Relaxed structures from a DFT study of these cases:
- tricarbonyl(trimethylenemethane)ruthenium adsorbed on a full inhibitor layer of butylphosphonic acid (bound by BuPO3H2 + OH* → PC4H10O3* + H2O; 3.4 per nm²), less one molecule per cell, on amorphous SiO2 with 4.1 OH per nm²
- the reaction [C4H10O3P]* + Ru(tmm)(CO)3 → [C4H10O3P]Ru(tmm)(CO)2* + CO (Ru(tmm)(CO)3 = tricarbonyl(trimethylenemethane)ruthenium) at a full inhibitor layer of butylphosphonic acid (bound by BuPO3H2 + OH* → PC4H10O3* + H2O; 3.4 per nm²), less one molecule per cell, on amorphous SiO2 with 4.1 OH per nm²
- the reaction Ru(tmm)(CO)3 → Ru(tmm)(CO)2* + CO (Ru(tmm)(CO)3 = tricarbonyl(trimethylenemethane)ruthenium) at a full inhibitor layer of butylphosphonic acid (bound by BuPO3H2 + OH* → PC4H10O3* + H2O; 3.4 per nm²) on amorphous SiO2 with 4.1 OH per nm²
- the reaction O-H* + Ru(tmm)(CO)3 → O-Ru(CO)3(tmm·H)* (Ru(tmm)(CO)3 = tricarbonyl(trimethylenemethane)ruthenium) at a full inhibitor layer of butylphosphonic acid (bound by BuPO3H2 + OH* → PC4H10O3* + H2O; 3.4 per nm²), less one molecule per cell, on amorphous SiO2 with 4.1 OH per nm²
- tricarbonyl(trimethylenemethane)ruthenium adsorbed on a full inhibitor layer of butylphosphonic acid (bound by BuPO3H2 + OH* → PC4H10O3* + H2O; 3.4 per nm²) on amorphous SiO2 with 4.1 OH per nm²
- the reaction [C4H10O3P]* + Ru(tmm)(CO)3 → [C4H10O3P]Ru(tmm)(CO)2* + CO (Ru(tmm)(CO)3 = tricarbonyl(trimethylenemethane)ruthenium) at a full inhibitor layer of butylphosphonic acid (bound by BuPO3H2 + OH* → PC4H10O3* + H2O; 3.4 per nm²) on amorphous SiO2 with 4.1 OH per nm²
- the reaction O-H* + Ru(tmm)(CO)3 → O-Ru(CO)3(tmm·H)* (Ru(tmm)(CO)3 = tricarbonyl(trimethylenemethane)ruthenium) at a full inhibitor layer of butylphosphonic acid (bound by BuPO3H2 + OH* → PC4H10O3* + H2O; 3.4 per nm²) on amorphous SiO2 with 4.1 OH per nm²

They can include metastable forms and reference structures, such as a clean host or a free molecule. Learned potentials proposed many of the starting structures, and made any amorphous part.

A slab (C23H54O71P4RuSi29), relaxed in r2SCAN+rVV10 with the first 34 atoms held:
182
Lattice="12.0481 0 0 -0.1842 12.0409 0 0 0 30" pbc="T T F"
H 6.495 8.504 6
H 1.397 2.37 6.221
H 5.891 4.253 6.189
H 11.44 11.547 6.236
O 0.269 11.591 6.618
O 0.771 2.226 6.933
O 8.161 3.645 7.092
H 10.633 4.226 7.212
Si 6.606 3.958 7.436
Si 6.571 8.685 7.449
Si 0.771 0.764 7.654
O 7.192 10.182 7.744
H 2.94 4.14 7.884
Si 9.444 3.98 8.027
O 5.941 2.668 8.148
O 7.549 7.546 8.092
O 5.076 8.57 8.086
O 2.237 0.405 8.21
O 6.488 5.182 8.481
O 9.145 0.083 8.704
O 11.695 0.874 8.784
O 9.067 5.368 8.81
O 3.884 10.753 8.875
O 9.703 2.679 8.951
Si 7.654 6.183 8.968
Si 7.948 10.878 9.001
Si 3.326 0.06 9.346
Si 10.2 1.178 9.301
Si 4.285 9.267 9.312
O 8.806 9.659 9.647
O 2.968 8.441 9.835
O 6.863 11.426 10.101
O 5.329 9.28 10.562
O 2.308 11.819 10.685
Si 3.018 4.319 9.325
O 3.082 5.91 9.472
O 4.476 1.156 9.662
Si 5.353 2.514 9.657
O 4.363 3.731 9.992
O 1.78 3.663 10.136
O 7.277 6.491 10.496
Si 2.87 7.032 10.583
O 6.51 2.66 10.796
O 10.325 1.086 10.899
O 1.405 6.794 11.237
Si 9.213 9.472 11.199
O 10.698 10.017 11.416
O 11.706 3.288 11.491
Si 1.268 3.349 11.641
O 4.114 7.079 11.632
O 9.033 3.169 11.726
O 9.03 7.96 11.718
Si 7.101 11.447 11.765
Si 10.447 2.369 11.889
Si 7.689 7.071 11.932
Si 4.996 8.423 11.945
O 7.91 0.861 12.017
Si 7.61 2.429 11.956
Si 1.97 0.341 12.094
O 8.224 10.357 12.099
O 1.96 1.97 12.173
O 0.267 11.907 12.231
O 6.433 7.936 12.534
O 1.613 4.598 12.643
Si 1.097 6.14 12.688
Si 11.457 10.638 12.689
O 8.093 5.851 12.89
O 4.047 9.312 12.91
O 6.031 11.219 12.975
O 0.359 9.418 13.147
O 11.592 6.234 13.185
O 2.648 11.634 13.232
H 5.713 4.123 13.291
O 10.757 1.822 13.363
O 7.108 2.801 13.469
O 5.353 4.992 13.543
O 1.854 7.163 13.715
O 10.464 11.223 13.845
Si 3.325 10.343 13.94
Si 1.105 8.516 14.257
Si 10.319 0.682 14.402
Si 8.528 5.528 14.403
O 9.321 4.139 14.485
H 4.142 6.966 14.494
O 8.754 0.905 14.694
Si 11.197 6.569 14.739
Si 5.92 11.346 14.665
Si 7.449 1.867 14.797
O 2.25 9.487 14.834
O 9.589 6.678 14.93
O 6.181 0.909 14.962
O 4.377 10.93 14.977
P 5.578 5.223 15.092
O -0.097 7.951 15.211
O 7.128 5.604 15.271
H 8.823 9.304 15.26
H 9.702 3.921 15.384
C 4.605 6.687 15.443
O 11.863 5.388 15.635
O 6.837 10.512 15.643
O 11.219 0.949 15.722
H 5.265 7.506 15.741
O 5.194 4.053 15.906
O 7.671 2.821 16.092
H 2.939 5.543 16.237
H 7.427 7.619 16.246
C 9.281 9.561 16.21
H 10.26 9.083 16.27
H 9.412 10.639 16.262
H 11.779 10.468 16.353
C 3.522 6.43 16.501
H 2.831 7.278 16.475
H 1.274 11.264 16.638
O 10.356 3.812 16.891
P 11.527 4.722 17.044
H 5.391 2.907 17.079
C 0.289 11.067 17.074
P 11.728 0.627 17.183
C 7.539 8.04 17.232
C 4.552 9.626 17.288
C 8.495 9.081 17.378
O 3.425 9.466 17.377
O 0.789 4.067 17.502
O 0.66 1.644 17.639
P 7.397 2.633 17.638
H 0.74 3.006 17.552
O 5.861 2.321 17.731
Ru 6.403 9.919 17.67
H 10.343 6.644 17.775
H 6.92 4.913 17.856
C 4.072 6.282 17.917
H 4.604 5.33 17.999
H 0.039 6.816 17.968
O 10.474 0.434 18.074
H 9.64 1.026 18.067
H 8.633 4.584 18.145
C 11.248 6.128 18.123
H 4.815 7.068 18.094
H 7.344 7.357 18.052
O 8.219 1.557 18.243
H 0.909 9.344 18.169
C 7.62 4.246 18.369
C 0.443 10.31 18.395
C 8.547 9.819 18.566
H 9.137 10.724 18.596
C 5.964 11.577 18.601
H 2.262 5.546 18.84
H 11.501 10.087 18.809
H 2.447 7.304 18.919
C 2.983 6.352 18.979
H 2.226 11.361 18.972
C 6.009 9.157 19.307
C 1.285 11.044 19.434
O 5.832 0.22 19.454
H 8.355 9.346 19.522
C 11.13 5.773 19.603
H 0.778 11.965 19.734
H 10.277 5.105 19.763
C 7.338 4.222 19.873
H -0.028 5.215 19.913
H 6.417 6.154 19.925
H 3.4 6.269 19.985
H 6.407 3.681 20.069
H 10.113 7.594 20.12
H 8.144 6.186 20.237
H 11.853 7.667 20.299
O 5.713 8.687 20.31
H 8.131 3.667 20.384
C 7.223 5.629 20.448
H 2.108 9.273 20.381
C 10.983 7.021 20.464
C 1.569 10.184 20.657
H 0.641 9.882 21.15
H 2.174 10.72 21.389
C 6.942 5.634 21.943
C 10.846 6.703 21.945
H 9.97 6.077 22.131
H 5.996 5.133 22.161
H 11.722 6.162 22.31
H 6.88 6.65 22.335
H 7.726 5.108 22.493
H 10.741 7.61 22.542

A slab (C16H48O68P4Si29), relaxed in r2SCAN+rVV10 with the first 34 atoms held:
165
Lattice="12.0481 0 0 -0.1842 12.0409 0 0 0 30" pbc="T T F"
H 6.495 8.504 6
H 1.397 2.37 6.221
H 5.891 4.253 6.189
H 11.44 11.547 6.236
O 0.269 11.591 6.618
O 0.771 2.226 6.933
O 8.161 3.645 7.092
H 10.633 4.226 7.212
Si 6.606 3.958 7.436
Si 6.571 8.685 7.449
Si 0.771 0.764 7.654
O 7.192 10.182 7.744
H 2.94 4.14 7.884
Si 9.444 3.98 8.027
O 5.941 2.668 8.148
O 7.549 7.546 8.092
O 5.076 8.57 8.086
O 2.237 0.405 8.21
O 6.488 5.182 8.481
O 9.145 0.083 8.704
O 11.695 0.874 8.784
O 9.067 5.368 8.81
O 3.884 10.753 8.875
O 9.703 2.679 8.951
Si 7.654 6.183 8.968
Si 7.948 10.878 9.001
Si 3.326 0.06 9.346
Si 10.2 1.178 9.301
Si 4.285 9.267 9.312
O 8.806 9.659 9.647
O 2.968 8.441 9.835
O 6.863 11.426 10.101
O 5.329 9.28 10.562
O 2.308 11.819 10.685
Si 3.003 4.3 9.327
O 3.001 5.895 9.459
O 4.47 1.166 9.661
Si 5.352 2.522 9.659
O 4.371 3.751 9.985
O 1.794 3.594 10.145
O 7.328 6.452 10.526
Si 2.856 7.023 10.574
O 6.526 2.655 10.781
O 10.329 1.102 10.904
Si 9.186 9.484 11.22
O 1.416 6.799 11.289
O 11.725 3.286 11.537
O 10.67 10.024 11.482
O 4.143 7.027 11.572
Si 1.294 3.316 11.664
Si 7.083 11.492 11.708
O 9.032 3.176 11.785
O 9.007 7.977 11.751
Si 10.452 2.374 11.915
Si 4.981 8.389 11.919
Si 7.588 2.457 11.984
Si 7.683 7.062 11.974
Si 2.004 0.292 12.133
O 7.904 0.881 12.055
O 8.174 10.381 12.105
O 1.957 1.925 12.208
O 0.315 11.823 12.344
O 6.415 7.938 12.522
O 1.701 4.574 12.633
Si 1.18 6.115 12.744
O 5.839 11.295 12.718
Si 11.425 10.603 12.782
O 3.986 9.24 12.868
O 8.038 5.915 13.042
O 11.705 6.138 13.321
O 0.256 9.353 13.302
O 2.741 11.609 13.256
O 10.771 1.813 13.386
O 7.029 2.827 13.478
O 1.933 7.171 13.744
O 10.376 11.232 13.879
H 5.77 4.314 13.981
Si 3.362 10.276 13.952
O 5.316 5.134 14.242
Si 1.136 8.477 14.342
Si 10.276 0.711 14.436
Si 5.93 11.302 14.378
Si 8.553 5.646 14.554
H 7.995 10.42 14.581
O 8.718 0.995 14.716
O 9.182 4.167 14.652
O 6.177 0.797 14.848
Si 7.364 1.88 14.793
Si 11.307 6.483 14.874
O 2.265 9.497 14.876
O 7.098 10.332 14.915
O 4.542 10.714 14.943
O 9.715 6.723 14.967
H 4.142 7.235 14.988
H 5.699 8.035 15.184
O 0.045 7.838 15.366
H 9.482 4.017 15.595
O 7.31 5.88 15.587
P 5.731 5.705 15.667
C 5 7.342 15.661
O 11.114 0.926 15.806
O 11.858 5.257 15.794
O 7.32 2.791 16.132
H 11.585 10.369 16.274
O 5.318 4.875 16.817
H 3.67 8.521 16.844
C 4.529 7.871 17.029
H 0.868 11.281 16.991
O 9.958 4.28 17.142
P 11.383 4.701 17.222
H 5.878 9.535 17.219
C -0.144 10.906 17.173
P 11.023 0.301 17.278
H 5.075 3.268 17.305
H 7.414 7.592 17.371
O 9.42 11.74 17.445
H 8.758 0.254 17.614
O 5.323 2.343 17.576
P 6.887 2.262 17.594
O 0.344 3.581 17.561
H 4.17 7.03 17.631
O 7.381 0.875 17.796
H 11.994 2.672 17.825
C 5.57 8.669 17.811
H 11.359 6.986 17.858
H 0.417 9.077 18.112
H 7.839 4.33 18.165
C 6.802 7.877 18.229
O 11.436 1.343 18.251
C 11.741 6.071 18.324
H 0.784 6.152 18.325
C 11.875 9.962 18.376
H 10.849 9.614 18.534
H 5.078 9.068 18.704
C 7.513 3.474 18.757
H 6.528 6.96 18.759
H 7.434 8.475 18.889
H 9.388 2.429 19.025
H 9.106 5.919 19.161
H 6.662 3.798 19.363
H 9.746 7.511 19.494
H 1.383 10.949 19.483
C 8.645 2.942 19.638
C 11.178 5.94 19.744
C 0.376 10.559 19.666
C 9.754 6.473 19.847
H 11.818 11.418 19.967
H 9.164 3.8 20.072
H 11.222 4.898 20.08
H 7.612 1.189 20.336
H 11.819 6.506 20.426
H 1.057 8.683 20.515
C 8.177 2.024 20.759
C 0.415 9.527 20.785
H 10.035 0.933 20.926
H 11.464 9.132 20.988
C 9.203 6.417 21.264
H 8.184 6.804 21.309
H 7.486 2.571 21.413
C 9.352 1.494 21.568
H 9.187 5.393 21.646
H 0.799 9.952 21.713
H 9.818 7.01 21.945
H 9.924 2.312 22.015
H 9.024 0.837 22.375

A slab (C16H48O68P4Si29), relaxed in r2SCAN+rVV10 with the first 34 atoms held:
165
Lattice="12.0481 0 0 -0.1842 12.0409 0 0 0 30" pbc="T T F"
H 6.495 8.504 6
H 1.397 2.37 6.221
H 5.891 4.253 6.189
H 11.44 11.547 6.236
O 0.269 11.591 6.618
O 0.771 2.226 6.933
O 8.161 3.645 7.092
H 10.633 4.226 7.212
Si 6.606 3.958 7.436
Si 6.571 8.685 7.449
Si 0.771 0.764 7.654
O 7.192 10.182 7.744
H 2.94 4.14 7.884
Si 9.444 3.98 8.027
O 5.941 2.668 8.148
O 7.549 7.546 8.092
O 5.076 8.57 8.086
O 2.237 0.405 8.21
O 6.488 5.182 8.481
O 9.145 0.083 8.704
O 11.695 0.874 8.784
O 9.067 5.368 8.81
O 3.884 10.753 8.875
O 9.703 2.679 8.951
Si 7.654 6.183 8.968
Si 7.948 10.878 9.001
Si 3.326 0.06 9.346
Si 10.2 1.178 9.301
Si 4.285 9.267 9.312
O 8.806 9.659 9.647
O 2.968 8.441 9.835
O 6.863 11.426 10.101
O 5.329 9.28 10.562
O 2.308 11.819 10.685
Si 3.004 4.297 9.33
O 3 5.892 9.467
O 4.47 1.164 9.659
Si 5.354 2.519 9.659
O 4.375 3.749 9.986
O 1.796 3.588 10.145
O 7.325 6.452 10.523
Si 2.852 7.024 10.577
O 6.526 2.635 10.787
O 10.336 1.1 10.903
Si 9.189 9.482 11.217
O 1.409 6.806 11.288
O 11.722 3.285 11.539
O 10.672 10.022 11.478
O 4.138 7.031 11.578
Si 1.291 3.314 11.664
O 9.017 7.973 11.74
Si 7.087 11.489 11.71
O 9.029 3.169 11.779
Si 10.451 2.37 11.918
Si 4.985 8.387 11.918
Si 7.593 2.439 11.985
Si 7.692 7.063 11.967
Si 2.003 0.291 12.135
O 7.932 0.868 12.054
O 8.164 10.363 12.106
O 1.954 1.923 12.21
O 0.316 11.817 12.348
O 6.423 7.938 12.515
O 1.691 4.578 12.629
Si 1.167 6.118 12.741
O 5.847 11.325 12.734
Si 11.421 10.601 12.783
O 4.002 9.247 12.872
O 8.066 5.925 13.031
O 11.69 6.148 13.318
O 0.246 9.352 13.317
O 2.738 11.605 13.257
O 10.77 1.807 13.388
O 7.023 2.79 13.478
O 1.925 7.169 13.741
H 5.768 4.277 13.831
O 10.357 11.226 13.863
O 5.36 5.134 14.048
Si 3.367 10.275 13.954
Si 1.131 8.472 14.35
Si 10.292 0.702 14.445
Si 5.936 11.309 14.394
Si 8.561 5.605 14.538
H 7.968 10.353 14.489
O 9.202 4.136 14.563
O 8.743 1.004 14.758
Si 7.384 1.881 14.817
O 6.208 0.787 14.918
Si 11.313 6.465 14.885
H 4.116 7.258 14.903
O 2.274 9.485 14.875
O 7.104 10.325 14.911
O 4.541 10.727 14.948
O 9.718 6.661 15.025
H 5.724 7.984 15.036
O 0.044 7.823 15.373
H 9.597 3.882 15.458
P 5.694 5.659 15.508
O 7.285 5.812 15.546
C 5.014 7.312 15.525
O 11.187 0.873 15.778
O 11.923 5.247 15.771
O 7.344 2.849 16.111
H 11.209 10.16 16.338
H 0.746 10.925 16.465
O 5.189 4.81 16.605
O 10.241 3.686 16.85
H 4.159 8.772 16.833
C 4.671 7.811 16.932
P 11.563 4.348 17.035
C 11.866 10.721 17.009
O 0.72 3.393 17.164
P 11.248 0.26 17.254
H 5.144 3.263 17.366
H 3.964 7.114 17.394
H 6.603 8.653 17.361
H 0.448 2.471 17.556
P 7.081 2.515 17.658
O 9.625 11.914 17.669
H 9.048 0.533 17.84
O 5.519 2.44 17.773
C 5.883 7.981 17.84
H 6.386 7.015 17.958
H 0.293 8.87 17.96
O 11.984 1.215 18.123
O 7.731 1.251 18.069
H 7.104 4.816 18.085
H 10.787 6.209 18.28
C 0.113 9.905 18.271
H 8.687 4.079 18.356
C 11.594 5.48 18.421
H 0.493 6.028 18.374
H 2.182 10.466 18.38
C 7.617 3.966 18.541
H 11.274 9.883 18.913
H 5.081 9.53 19.127
C 1.322 10.402 19.057
C 5.495 8.522 19.208
H 1.138 11.419 19.413
H 4.74 7.885 19.678
H 10.506 4.22 19.799
C 11.454 4.767 19.767
H 0.194 4.013 19.863
H 1.869 8.468 19.867
H 6.352 8.569 19.881
C 7.298 3.886 20.035
H 6.241 3.635 20.177
C 1.655 9.48 20.221
H 7.025 6.002 20.254
H 7.874 3.076 20.494
H 8.655 5.457 20.594
C 7.598 5.204 20.738
H 10.77 6.519 20.812
H 2.53 9.828 20.771
C 11.528 5.738 20.939
H 0.449 6.25 20.92
H 0.821 9.414 20.924
C 7.271 5.165 22.224
H 10.359 4.548 22.32
C 11.334 5.039 22.277
H 0.048 4.272 22.431
H 6.209 4.971 22.383
H 7.829 4.374 22.73
H 7.515 6.11 22.713
H 11.39 5.742 23.109

A slab (C23H54O71P4RuSi29), relaxed in r2SCAN+rVV10 with the first 34 atoms held:
182
Lattice="12.0481 0 0 -0.1842 12.0409 0 0 0 30" pbc="T T F"
H 6.495 8.504 6
H 1.397 2.37 6.221
H 5.891 4.253 6.189
H 11.44 11.547 6.236
O 0.269 11.591 6.618
O 0.771 2.226 6.933
O 8.161 3.645 7.092
H 10.633 4.226 7.212
Si 6.606 3.958 7.436
Si 6.571 8.685 7.449
Si 0.771 0.764 7.654
O 7.192 10.182 7.744
H 2.94 4.14 7.884
Si 9.444 3.98 8.027
O 5.941 2.668 8.148
O 7.549 7.546 8.092
O 5.076 8.57 8.086
O 2.237 0.405 8.21
O 6.488 5.182 8.481
O 9.145 0.083 8.704
O 11.695 0.874 8.784
O 9.067 5.368 8.81
O 3.884 10.753 8.875
O 9.703 2.679 8.951
Si 7.654 6.183 8.968
Si 7.948 10.878 9.001
Si 3.326 0.06 9.346
Si 10.2 1.178 9.301
Si 4.285 9.267 9.312
O 8.806 9.659 9.647
O 2.968 8.441 9.835
O 6.863 11.426 10.101
O 5.329 9.28 10.562
O 2.308 11.819 10.685
Si 3.008 4.301 9.327
O 3.02 5.896 9.458
O 4.474 1.163 9.662
Si 5.358 2.519 9.666
O 4.373 3.745 9.989
O 1.792 3.605 10.144
O 7.308 6.46 10.515
Si 2.855 7.023 10.571
O 6.514 2.647 10.818
O 10.326 1.101 10.904
Si 9.169 9.478 11.222
O 1.408 6.792 11.268
O 11.721 3.276 11.539
O 10.649 10.03 11.468
O 4.129 7.036 11.584
Si 1.29 3.319 11.66
O 8.999 7.968 11.749
Si 7.072 11.486 11.712
O 9.029 3.167 11.807
Si 10.451 2.363 11.923
Si 4.979 8.392 11.923
Si 7.592 2.436 12.011
Si 7.673 7.053 11.965
Si 1.995 0.304 12.121
O 7.922 0.865 12.052
O 8.147 10.36 12.111
O 1.967 1.936 12.205
O 0.296 11.855 12.287
O 6.409 7.925 12.528
O 1.682 4.576 12.634
Si 1.153 6.114 12.722
Si 11.444 10.612 12.739
O 5.82 11.333 12.724
O 3.99 9.251 12.876
O 8.043 5.869 12.987
O 0.32 9.372 13.202
O 11.666 6.148 13.268
O 2.701 11.607 13.256
O 10.768 1.81 13.399
O 7.058 2.772 13.528
H 5.687 4.251 13.703
O 1.903 7.161 13.73
O 5.32 5.126 13.919
O 10.441 11.22 13.88
Si 3.336 10.281 13.951
Si 1.119 8.487 14.295
Si 10.314 0.682 14.444
Si 5.898 11.297 14.387
Si 8.484 5.64 14.528
H 7.933 10.331 14.616
O 8.745 0.904 14.72
O 9.095 4.165 14.73
H 4.222 7.245 14.694
Si 7.415 1.819 14.839
Si 11.253 6.515 14.812
O 6.199 0.772 14.916
O 9.657 6.711 14.918
O 2.244 9.489 14.87
O 7.019 10.276 14.901
O 4.493 10.75 14.949
O -0.031 7.893 15.277
P 5.621 5.538 15.425
O 7.163 5.94 15.459
H 9.437 4.082 15.671
C 4.662 7.027 15.67
O 11.154 0.924 15.811
O 11.838 5.331 15.76
H 5.337 7.848 15.921
O 9.421 9.401 15.939
O 7.481 2.627 16.248
O 5.298 4.462 16.381
H 2.715 7.511 16.419
H -0.127 10.484 16.402
H 3.169 5.844 16.726
C 3.546 6.871 16.726
C 9.598 8.838 16.899
H 5.155 3.113 17.141
H 1.098 11.554 17.08
O 9.972 4.4 17.173
P 11.39 4.851 17.226
P 11.187 0.4 17.319
C 0.125 11.09 17.278
O 5.401 2.257 17.611
O 0.383 3.774 17.602
O 6.879 8.706 17.57
O 9.629 11.765 17.61
P 6.955 2.185 17.689
H 8.975 0.245 17.777
H 0.015 2.842 17.835
H 11.32 7.159 17.798
O 7.432 0.791 17.982
H 4.146 0.296 18.1
C 3.956 7.293 18.134
H 4.301 8.33 18.085
C 6.712 9.699 18.142
H 3.734 10.507 18.14
O 11.551 1.52 18.217
H 7.722 4.326 18.203
H 0.786 6.37 18.223
H 5.955 6.44 18.228
C 11.744 6.266 18.267
H 0.943 9.435 18.346
C 0.192 10.214 18.533
C 4.152 11.395 18.6
H 11.284 9.696 18.667
C 7.551 3.439 18.817
C 5.025 6.437 18.799
H 3.058 7.302 18.764
H 4.697 5.401 18.899
H 9.491 2.477 18.994
H 9.159 6.072 19.179
Ru 6.312 11.158 19.233
H 6.717 3.664 19.489
C 8.804 3.056 19.613
H 9.735 7.673 19.567
C 11.245 6.154 19.714
H 1.459 11.539 19.661
H 9.341 3.976 19.849
H 5.26 6.824 19.793
C 0.546 10.956 19.816
C 9.801 6.624 19.873
C 4.403 11.386 20.003
H 5.067 1.452 20.123
H 11.355 5.126 20.077
H 4.51 9.21 20.081
H 11.805 11.675 20.053
C 7.838 10.888 20.303
H 11.89 6.768 20.35
C 4.913 10.126 20.496
C 5.251 0.475 20.557
H 7.899 1.418 20.675
H 1.545 9.29 20.78
C 8.502 2.303 20.899
H 10.395 1.261 20.971
C 0.731 9.993 20.979
O 8.721 10.611 20.991
H 11.867 9.415 21.155
C 9.294 6.476 21.3
H 8.264 6.824 21.391
H 5.214 10.066 21.535
H 5.533 0.455 21.602
C 9.78 1.891 21.616
H 7.888 2.935 21.553
H 9.327 5.433 21.629
H 10.378 2.766 21.886
H 0.969 10.524 21.902
H 9.904 7.059 21.994
H 9.57 1.332 22.529

A slab (C22H54O70P4RuSi29), relaxed in r2SCAN+rVV10 with the first 34 atoms held:
180
Lattice="12.0481 0 0 -0.1842 12.0409 0 0 0 30" pbc="T T F"
H 6.495 8.504 6
H 1.397 2.37 6.221
H 5.891 4.253 6.189
H 11.44 11.547 6.236
O 0.269 11.591 6.618
O 0.771 2.226 6.933
O 8.161 3.645 7.092
H 10.633 4.226 7.212
Si 6.606 3.958 7.436
Si 6.571 8.685 7.449
Si 0.771 0.764 7.654
O 7.192 10.182 7.744
H 2.94 4.14 7.884
Si 9.444 3.98 8.027
O 5.941 2.668 8.148
O 7.549 7.546 8.092
O 5.076 8.57 8.086
O 2.237 0.405 8.21
O 6.488 5.182 8.481
O 9.145 0.083 8.704
O 11.695 0.874 8.784
O 9.067 5.368 8.81
O 3.884 10.753 8.875
O 9.703 2.679 8.951
Si 7.654 6.183 8.968
Si 7.948 10.878 9.001
Si 3.326 0.06 9.346
Si 10.2 1.178 9.301
Si 4.285 9.267 9.312
O 8.806 9.659 9.647
O 2.968 8.441 9.835
O 6.863 11.426 10.101
O 5.329 9.28 10.562
O 2.308 11.819 10.685
Si 3.005 4.302 9.329
O 2.999 5.896 9.467
O 4.471 1.166 9.662
Si 5.356 2.522 9.665
O 4.375 3.752 9.986
O 1.796 3.598 10.149
O 7.313 6.462 10.517
Si 2.85 7.026 10.581
O 6.514 2.651 10.815
O 10.326 1.098 10.903
Si 9.186 9.481 11.217
O 1.411 6.802 11.298
O 11.721 3.279 11.533
O 10.67 10.026 11.46
O 4.136 7.033 11.58
Si 1.29 3.317 11.665
O 9.008 7.973 11.744
Si 7.083 11.483 11.711
O 9.03 3.167 11.803
Si 10.453 2.364 11.917
Si 4.982 8.391 11.92
Si 7.591 2.439 12.008
Si 7.68 7.062 11.964
Si 2.008 0.301 12.13
O 7.916 0.867 12.053
O 8.173 10.371 12.107
O 1.965 1.933 12.21
O 0.314 11.839 12.317
O 6.416 7.937 12.524
O 1.677 4.575 12.643
Si 11.452 10.597 12.746
O 5.842 11.3 12.729
Si 1.155 6.115 12.75
O 3.986 9.244 12.87
O 8.05 5.892 12.998
O 0.318 9.352 13.212
O 11.674 6.146 13.317
O 2.736 11.616 13.258
O 10.78 1.797 13.383
O 7.058 2.777 13.525
H 5.697 4.276 13.689
O 1.913 7.157 13.76
O 5.328 5.148 13.912
O 10.427 11.197 13.878
Si 3.357 10.281 13.952
Si 1.129 8.488 14.315
Si 10.324 0.674 14.429
Si 5.935 11.274 14.391
Si 8.495 5.666 14.539
H 7.983 10.34 14.563
O 8.76 0.919 14.712
O 9.118 4.192 14.711
H 4.247 7.271 14.701
Si 7.419 1.818 14.828
O 6.215 0.757 14.902
Si 11.246 6.536 14.853
O 9.649 6.757 14.941
O 2.253 9.503 14.869
O 7.089 10.284 14.909
O 4.533 10.714 14.948
O -0.02 7.909 15.308
P 5.626 5.541 15.424
O 7.171 5.922 15.475
H 9.418 4.092 15.663
C 4.7 7.053 15.671
O 11.191 0.913 15.777
O 11.794 5.35 15.829
H 5.401 7.861 15.899
O 7.474 2.632 16.236
O 5.274 4.463 16.368
H 11.866 10.447 16.405
H 2.796 7.617 16.465
H 3.182 5.928 16.748
C 3.603 6.937 16.748
H 5.123 3.073 17.099
H 1.06 11.496 17.096
O 9.863 4.452 17.18
P 11.139 0.369 17.28
P 11.276 4.907 17.284
C 0.073 11.056 17.279
O 9.573 11.7 17.449
O 7.201 8.702 17.522
O 5.373 2.212 17.552
H 8.933 0.18 17.667
P 6.928 2.168 17.664
H 11.311 7.245 17.69
O 0.239 3.836 17.758
H 11.925 2.893 17.906
O 7.427 0.782 17.953
H 4.2 0.162 18.118
C 4.064 7.329 18.149
H 4.469 8.343 18.095
C 6.924 9.667 18.094
H 3.837 10.369 18.142
O 11.421 1.489 18.206
H 7.584 4.334 18.202
H 6.031 6.4 18.227
C 11.574 6.367 18.288
H 0.612 6.399 18.425
H 0.784 9.36 18.357
C 0.088 10.188 18.54
C 4.24 11.262 18.605
H 11.147 9.74 18.683
C 7.457 3.435 18.81
H 8.862 6.271 18.751
C 5.096 6.413 18.791
H 3.18 7.384 18.795
H 4.728 5.388 18.855
H 9.449 2.592 19.004
H 9.418 7.909 18.989
Ru 6.42 11.093 19.203
H 6.606 3.613 19.475
C 9.392 6.919 19.456
C 8.718 3.12 19.62
C 10.827 6.426 19.624
H 1.46 11.435 19.628
H 5.335 6.757 19.799
C 0.509 10.923 19.807
H 9.187 4.072 19.881
C 4.515 11.251 20.003
H 11.825 11.701 20.041
H 5.115 1.332 20.118
H 10.848 5.45 20.12
H 4.696 9.08 20.084
C 7.97 10.903 20.248
H 11.364 7.113 20.286
C 5.336 0.36 20.548
C 5.077 10.009 20.486
H 7.909 1.408 20.638
H 7.637 7.417 20.624
C 8.636 7.002 20.773
H 1.392 9.198 20.782
C 8.446 2.327 20.89
O 8.882 10.686 20.922
H 10.4 1.409 20.984
C 0.646 9.972 20.987
H 8.526 6.015 21.233
H 11.742 9.478 21.201
H 7.776 2.903 21.541
H 9.157 7.646 21.485
H 5.396 9.964 21.521
H 5.634 0.349 21.589
C 9.734 1.99 21.625
H 10.268 2.898 21.918
H 0.956 10.499 21.889
H 9.543 1.407 22.527
